Relaxed structures from a DFT study of the (21-33) twin boundary in WC-type TaN

They can include metastable forms and reference structures, such as a clean host or a free molecule. Learned potentials proposed many of the starting structures, and made any amorphous part.

One form of the boundary (38 N and 38 Ta atoms), relaxed in r2SCAN:
76
Lattice="4.1164 0 0 1.0474 7.6983 0 0 0 27.0902" pbc="T T T"
Ta 3.485 7.505 0.339
N 1.431 6.673 0.449
Ta 3.481 2.451 1.007
N 1.429 1.612 1.126
Ta 4.519 5.12 1.675
N 2.466 4.279 1.782
Ta 0.442 0.082 2.405
N 3.547 6.942 2.52
Ta 1.47 2.751 3.046
N 3.548 1.896 3.181
N 4.56 4.52 3.703
Ta 2.478 5.378 3.699
N 1.645 7.243 4.438
Ta 2.613 0.439 4.619
N 1.604 2.289 5.12
Ta 3.566 3.063 5.073
N 2.5 4.764 5.713
Ta 1.767 6.518 6.332
N 3.84 7.228 6.545
Ta 1.355 3.675 7.021
Ta 3.768 1.161 7.692
N 1.782 1.873 8.016
Ta 3.863 6.046 8.372
N 1.795 6.944 8.508
Ta 2.838 3.381 9.182
N 0.792 4.237 9.225
Ta 1.743 0.748 9.788
N 3.83 1.576 9.932
Ta 1.764 5.789 10.443
N 3.818 6.622 10.559
Ta 0.725 3.136 11.167
N 2.777 3.981 11.29
Ta 3.777 0.466 11.832
N 1.72 1.304 11.95
Ta 3.781 5.519 12.511
N 1.722 6.353 12.618
Ta 2.738 2.852 13.195
N 0.677 3.7 13.305
Ta 1.679 0.193 13.884
N 3.733 1.025 13.994
Ta 1.683 5.247 14.552
N 3.735 6.087 14.671
Ta 0.645 2.578 15.22
N 2.698 3.42 15.327
Ta 4.722 7.617 15.95
N 1.617 0.757 16.065
Ta 3.693 4.948 16.592
N 1.616 5.803 16.726
Ta 2.686 2.32 17.244
N 0.603 3.178 17.248
N 3.519 0.455 17.983
Ta 2.551 7.259 18.164
Ta 1.598 4.635 18.619
N 3.56 5.409 18.665
N 2.664 2.935 19.258
Ta 3.397 1.18 19.877
N 1.324 0.47 20.09
Ta 3.809 4.023 20.566
Ta 1.395 6.537 21.237
N 3.382 5.825 21.561
Ta 1.301 1.652 21.917
N 3.368 0.755 22.053
Ta 2.326 4.317 22.727
N 4.372 3.461 22.77
Ta 3.421 6.95 23.333
N 1.333 6.123 23.477
Ta 3.4 1.909 23.988
N 1.345 1.077 24.105
Ta 4.439 4.562 24.712
N 2.387 3.718 24.835
Ta 1.386 7.233 25.377
N 3.444 6.394 25.496
Ta 1.382 2.18 26.056
N 3.441 1.345 26.163
Ta 2.426 4.847 26.74
N 4.487 3.998 26.85

One form of the boundary (40 N and 40 Ta atoms), relaxed in r2SCAN:
80
Lattice="4.1164 0 0 1.0474 7.6983 0 0 0 28.3909" pbc="T T T"
Ta 2.314 7.499 0.349
N 4.374 6.66 0.465
Ta 2.314 2.461 1.005
N 0.255 1.613 1.118
Ta 3.367 5.128 1.721
N 1.317 4.296 1.82
Ta 3.364 0.066 2.39
N 2.359 6.93 2.524
Ta 4.401 2.737 3.014
N 2.349 1.877 3.118
Ta 1.375 5.412 3.817
N 3.437 4.576 3.88
Ta 1.358 0.363 4.448
N 4.48 7.214 4.632
N 0.335 2.154 5.016
Ta 2.354 3.029 4.975
N 1.599 4.79 5.864
Ta 3.56 5.727 6.072
Ta 3.388 0.944 6.434
N 2.605 7.663 6.534
Ta 1.905 3.663 7.687
N 4.018 4.577 7.904
Ta 1.02 0.928 8.458
N 3.078 1.794 8.515
Ta 0.836 6.092 9.078
N 2.976 6.897 9.348
Ta 3.98 3.393 9.724
N 1.913 4.242 9.857
Ta 2.955 0.741 10.467
N 0.892 1.587 10.584
Ta 2.912 5.788 11.135
N 4.98 6.62 11.256
Ta 1.878 3.129 11.81
N 3.937 3.963 11.916
Ta 0.834 0.477 12.51
N 2.891 1.315 12.619
Ta 0.826 5.51 13.169
N 2.885 6.354 13.288
Ta 3.897 2.853 13.859
N 1.839 3.689 13.969
Ta 2.85 0.2 14.544
N 0.79 1.039 14.661
Ta 2.85 5.237 15.2
N 4.909 6.085 15.313
Ta 1.797 2.57 15.916
N 3.847 3.403 16.015
Ta 1.8 7.632 16.585
N 2.805 0.768 16.72
Ta 0.763 4.961 17.21
N 2.814 5.821 17.314
Ta 3.789 2.287 18.013
N 1.727 3.123 18.075
Ta 3.805 7.335 18.644
N 0.684 0.484 18.827
Ta 2.809 4.669 19.17
N 4.829 5.545 19.212
N 3.564 2.908 20.059
Ta 1.604 1.972 20.267
Ta 1.775 6.754 20.63
N 2.559 0.035 20.729
Ta 3.259 4.036 21.883
N 1.146 3.122 22.099
N 2.086 5.905 22.71
Ta 4.144 6.77 22.653
Ta 4.328 1.606 23.273
N 2.188 0.802 23.543
Ta 1.184 4.305 23.92
N 3.251 3.456 24.052
Ta 2.209 6.958 24.662
N 4.271 6.111 24.78
Ta 2.252 1.91 25.331
N 0.184 1.079 25.452
Ta 3.286 4.569 26.005
N 1.227 3.736 26.111
Ta 4.329 7.222 26.705
N 2.273 6.383 26.814
Ta 4.338 2.189 27.365
N 2.278 1.345 27.483
Ta 1.267 4.846 28.055
N 3.325 4.009 28.165

One form of the boundary (38 N and 38 Ta atoms), relaxed in r2SCAN:
76
Lattice="4.1164 0 0 1.0474 7.6983 0 0 0 27.2837" pbc="T T T"
Ta 1.928 6.336 0.358
N 3.99 5.499 0.472
Ta 1.928 1.299 1.02
N 3.988 0.449 1.132
Ta 2.976 3.961 1.739
N 0.925 3.142 1.833
Ta 4.042 6.608 2.413
N 1.975 5.763 2.551
Ta 4.027 1.589 3.027
N 1.973 0.733 3.131
N 3.064 3.368 3.767
Ta 0.931 4.248 3.882
N 4.18 6.155 4.536
Ta 2.049 6.904 4.462
Ta 2.012 1.88 4.992
N 4.08 0.994 5.075
N 1.372 3.48 5.982
Ta 4.016 7.44 6.417
Ta 2.269 4.821 7.138
N 4.44 5.658 7.47
Ta 1.25 2.192 7.785
N 3.361 3.046 8.055
N 2.348 0.349 8.63
Ta 1.342 7.215 8.624
Ta 4.355 4.555 9.244
N 2.331 5.387 9.362
Ta 3.306 1.907 9.88
N 1.257 2.74 10.024
Ta 3.325 6.95 10.603
N 0.217 0.096 10.725
Ta 2.263 4.287 11.279
N 4.326 5.126 11.398
Ta 1.217 1.637 11.954
N 3.275 2.471 12.064
Ta 1.219 6.673 12.637
N 3.276 7.52 12.75
Ta 4.286 4.011 13.323
N 2.225 4.85 13.434
Ta 3.236 1.362 14
N 1.174 2.199 14.114
Ta 3.236 6.399 14.662
N 1.176 7.249 14.774
Ta 2.188 3.737 15.38
N 4.239 4.556 15.475
Ta 1.122 1.091 16.055
N 3.188 1.935 16.193
Ta 1.137 6.11 16.668
N 3.191 6.966 16.773
N 2.1 4.33 17.409
Ta 4.233 3.45 17.524
Ta 3.114 0.795 18.103
N 0.984 1.543 18.178
Ta 3.152 5.818 18.634
N 1.084 6.704 18.716
N 3.792 4.219 19.623
Ta 1.148 0.259 20.059
Ta 2.895 2.877 20.78
N 0.724 2.04 21.112
Ta 3.914 5.507 21.427
N 1.802 4.652 21.696
Ta 3.821 0.483 22.266
N 2.815 7.349 22.272
Ta 0.808 3.143 22.886
N 2.833 2.311 23.004
Ta 1.858 5.791 23.522
N 3.906 4.958 23.666
Ta 1.839 0.748 24.244
N 4.947 7.602 24.367
Ta 2.901 3.411 24.921
N 0.837 2.572 25.04
Ta 3.947 6.062 25.596
N 1.889 5.228 25.706
Ta 3.944 1.025 26.279
N 1.887 0.179 26.391
Ta 0.878 3.688 26.965
N 2.939 2.848 27.076

One form of the boundary (70 N and 70 Ta atoms), relaxed in r2SCAN:
140
Lattice="8.2328 0 0 1.0474 7.6983 0 0 0 25.4319" pbc="T T T"
Ta 4.498 7.364 0.401
Ta 8.604 7.364 0.398
N 2.435 6.522 0.501
N 6.554 6.521 0.513
Ta 0.386 2.332 1.081
Ta 4.512 2.332 1.088
N 2.455 1.502 1.186
N 6.572 1.497 1.194
Ta 1.421 4.974 1.785
Ta 5.543 4.973 1.784
N 7.609 4.14 1.887
N 3.499 4.162 1.888
Ta 6.595 7.646 2.438
Ta 2.466 7.654 2.402
N 4.531 6.785 2.528
N 8.642 6.781 2.55
Ta 2.522 2.645 3.128
N 0.466 1.77 3.219
N 4.594 1.781 3.222
Ta 6.654 2.604 3.161
N 1.507 4.377 3.852
N 5.623 4.405 3.875
Ta 3.489 5.322 3.867
Ta 7.631 5.265 3.909
Ta 3.459 0.286 4.362
N 6.611 7.083 4.445
N 2.566 7.152 4.43
Ta 7.666 0.155 4.456
N 6.878 2.041 5.161
N 2.76 2.13 5.186
Ta 0.631 2.954 5.306
Ta 4.729 3.14 5.363
N 3.915 4.978 5.925
Ta 5.617 6.203 6.116
Ta 2.883 1.163 7.001
Ta 7.002 1.229 6.978
Ta 8.195 5.481 6.957
N 0.867 1.98 7.185
N 4.969 1.997 7.22
Ta 2.94 6.061 7.537
N 9.181 7.035 7.805
N 4.871 7.065 7.856
Ta 5.884 3.551 8.329
Ta 1.78 3.547 8.36
N 7.995 4.329 8.583
N 3.862 4.403 8.607
Ta 0.784 0.843 9.007
Ta 4.894 0.823 9.025
N 2.839 1.702 9.162
N 6.927 1.701 9.163
Ta 4.883 5.928 9.7
Ta 8.961 5.94 9.712
N 2.817 6.738 9.826
N 6.928 6.785 9.946
Ta 3.816 3.264 10.401
Ta 7.927 3.257 10.397
N 1.751 4.098 10.51
N 5.871 4.104 10.499
Ta 2.774 0.596 11.075
Ta 6.882 0.602 11.088
N 0.717 1.442 11.182
N 4.831 1.444 11.188
Ta 2.76 5.65 11.755
Ta 6.875 5.656 11.766
N 4.816 6.478 11.87
N 8.938 6.487 11.867
Ta 1.717 2.987 12.444
Ta 5.832 2.988 12.444
N 3.771 3.828 12.555
N 7.889 3.822 12.552
Ta 0.676 0.334 13.114
Ta 4.782 0.334 13.117
N 2.726 1.178 13.229
N 6.845 1.176 13.217
Ta 4.768 5.366 13.804
Ta 8.894 5.366 13.797
N 2.709 6.201 13.91
N 6.826 6.196 13.902
Ta 3.737 2.726 14.5
Ta 7.859 2.724 14.501
N 5.781 3.537 14.604
N 1.671 3.558 14.603
Ta 6.815 0.044 15.118
Ta 2.685 0.053 15.154
N 4.749 0.913 15.244
N 0.638 0.917 15.265
Ta 6.758 5.054 15.844
Ta 2.626 5.095 15.877
N 4.687 5.917 15.938
N 8.814 5.929 15.935
Ta 1.649 2.434 16.625
Ta 5.792 2.377 16.583
N 3.657 3.293 16.591
N 7.773 3.322 16.568
N 6.714 0.547 17.145
Ta 5.821 7.412 17.078
N 2.669 0.616 17.161
Ta 1.614 7.543 17.172
N 6.52 5.569 17.902
N 2.402 5.658 17.877
Ta 8.649 4.744 18.021
Ta 4.552 4.559 18.079
N 5.365 2.72 18.641
Ta 3.663 1.495 18.832
Ta 1.086 2.217 19.673
Ta 2.278 6.469 19.694
Ta 6.398 6.536 19.717
N 4.312 5.701 19.936
N 8.413 5.718 19.901
Ta 6.341 1.637 20.253
N 0.099 0.664 20.521
N 4.41 0.633 20.572
Ta 3.396 4.148 21.045
Ta 7.5 4.152 21.076
N 5.418 3.295 21.323
N 1.285 3.369 21.299
Ta 4.386 6.876 21.741
Ta 8.496 6.856 21.723
N 2.354 5.997 21.879
N 6.442 5.997 21.878
Ta 0.32 1.759 22.428
Ta 4.397 1.77 22.416
N 6.463 0.96 22.542
N 2.352 0.914 22.662
Ta 1.353 4.442 23.113
Ta 5.464 4.435 23.117
N 3.41 3.594 23.215
N 7.529 3.6 23.226
Ta 2.399 7.096 23.804
Ta 6.506 7.102 23.791
N 4.449 6.254 23.904
N 8.564 6.257 23.898
Ta 2.405 2.042 24.482
Ta 6.52 2.048 24.471
N 0.343 1.212 24.583
N 4.464 1.22 24.586
Ta 3.448 4.71 25.16
Ta 7.563 4.711 25.16
N 1.392 3.876 25.268
N 5.509 3.87 25.271

The cleaved cell (38 N and 38 Ta atoms, net moment 0.9 μB), relaxed in r2SCAN with forces of up to 0.12 eV/Å left:
76
Lattice="4.1164 0 0 1.0474 7.6983 0 0 0 40.2837" pbc="T T F"
N 3.24 1.014 6.745
Ta 1.162 1.607 6.956
N 1.494 3.325 7.743
Ta 3.829 7.552 8.288
Ta 2.311 4.751 8.917
N 4.479 5.653 9.146
Ta 1.294 2.214 9.611
N 3.383 3.048 9.868
Ta 1.357 7.208 10.341
N 2.369 0.371 10.397
Ta 4.388 4.57 10.994
N 2.354 5.388 11.112
Ta 3.335 1.913 11.682
N 1.278 2.751 11.824
Ta 3.353 6.959 12.361
N 0.245 0.1 12.484
Ta 2.292 4.3 13.05
N 4.354 5.139 13.162
Ta 1.246 1.642 13.732
N 3.301 2.48 13.843
Ta 1.248 6.681 14.401
N 3.305 7.525 14.514
Ta 4.315 4.021 15.094
N 2.253 4.86 15.203
Ta 3.265 1.369 15.773
N 1.203 2.208 15.887
Ta 3.266 6.408 16.43
N 1.205 7.257 16.542
Ta 2.218 3.746 17.15
N 4.268 4.565 17.244
Ta 1.151 1.099 17.825
N 3.217 1.944 17.963
Ta 1.166 6.118 18.438
N 3.22 6.974 18.541
N 2.128 4.339 19.179
Ta 4.261 3.458 19.294
Ta 3.143 0.804 19.873
N 1.013 1.552 19.948
Ta 3.18 5.827 20.403
N 1.113 6.713 20.485
N 3.819 4.228 21.393
Ta 1.176 0.268 21.828
Ta 2.921 2.885 22.549
N 0.749 2.049 22.882
Ta 3.94 5.516 23.194
N 1.828 4.661 23.466
Ta 3.847 0.492 24.035
N 2.84 7.358 24.043
Ta 0.833 3.151 24.655
N 2.857 2.319 24.776
Ta 1.883 5.799 25.289
N 3.931 4.965 25.436
Ta 1.862 0.756 26.015
N 4.97 7.611 26.14
Ta 2.925 3.417 26.691
N 0.861 2.58 26.814
Ta 3.972 6.069 27.36
N 1.911 5.231 27.472
Ta 3.964 1.035 28.055
N 1.91 0.19 28.168
Ta 0.904 3.69 28.734
N 2.967 2.857 28.852
Ta 1.951 6.342 29.393
N 4.016 5.505 29.514
Ta 1.937 1.301 30.093
N 4.005 0.478 30.203
Ta 3.015 3.955 30.791
N 0.958 3.124 30.918
Ta 4.074 6.622 31.433
N 2.014 5.801 31.565
N 1.987 0.681 32.123
Ta 3.994 1.56 32.16
Ta 0.941 4.282 32.819
N 3.187 3.412 32.855
Ta 2.005 6.979 33.403
N 4.325 6.099 33.539

The cleaved cell (38 N and 38 Ta atoms, net moment 2.1 μB), relaxed in r2SCAN:
76
Lattice="4.1164 0 0 1.0474 7.6983 0 0 0 40.2837" pbc="T T F"
Ta 1.277 2.125 6.815
N 3.579 2.944 6.892
Ta 1.354 7.266 7.485
N 2.367 0.381 7.652
Ta 4.332 4.588 8.07
N 2.335 5.433 8.275
Ta 3.361 1.912 8.795
N 1.302 2.738 8.881
Ta 3.337 6.95 9.474
N 0.238 0.088 9.571
Ta 2.275 4.307 10.128
N 4.342 5.12 10.236
Ta 1.239 1.642 10.842
N 3.3 2.476 10.946
Ta 1.235 6.678 11.51
N 3.298 7.522 11.62
Ta 4.303 4.016 12.188
N 2.243 4.854 12.292
Ta 3.257 1.365 12.876
N 1.194 2.205 12.987
Ta 3.255 6.402 13.531
N 1.195 7.252 13.643
Ta 2.206 3.742 14.251
N 4.258 4.561 14.339
Ta 1.143 1.093 14.928
N 3.209 1.937 15.059
Ta 1.158 6.112 15.539
N 3.213 6.968 15.641
N 2.121 4.333 16.28
Ta 4.249 3.449 16.394
Ta 3.137 0.801 16.975
N 1.01 1.551 17.05
Ta 3.174 5.822 17.504
N 1.107 6.707 17.585
N 3.81 4.226 18.497
Ta 1.168 0.261 18.93
Ta 2.909 2.883 19.648
N 0.738 2.044 19.981
Ta 3.929 5.509 20.299
N 1.818 4.656 20.566
Ta 3.836 0.488 21.136
N 2.831 7.354 21.143
Ta 0.823 3.147 21.756
N 2.848 2.315 21.872
Ta 1.873 5.796 22.392
N 3.922 4.963 22.534
Ta 1.854 0.753 23.115
N 4.962 7.608 23.236
Ta 2.916 3.416 23.792
N 0.852 2.577 23.909
Ta 3.961 6.067 24.465
N 1.904 5.232 24.573
Ta 3.96 1.031 25.151
N 1.902 0.185 25.261
Ta 0.893 3.692 25.834
N 2.954 2.852 25.945
Ta 1.943 6.341 26.509
N 4.002 5.501 26.62
Ta 1.944 1.308 27.181
N 4.006 0.465 27.293
Ta 2.989 3.958 27.891
N 0.934 3.137 27.986
Ta 4.048 6.621 28.548
N 1.983 5.757 28.674
Ta 4.047 1.595 29.207
N 2.002 0.769 29.304
N 3.071 3.346 29.937
Ta 0.961 4.255 30.017
N 4.15 6.145 30.611
Ta 2.05 6.886 30.596
Ta 2.012 1.873 31.236
N 4.119 0.976 31.263
N 1.348 3.505 32.094
Ta 4.098 7.213 32.459
Ta 1.793 5.116 32.94
N 3.72 5.555 33.468
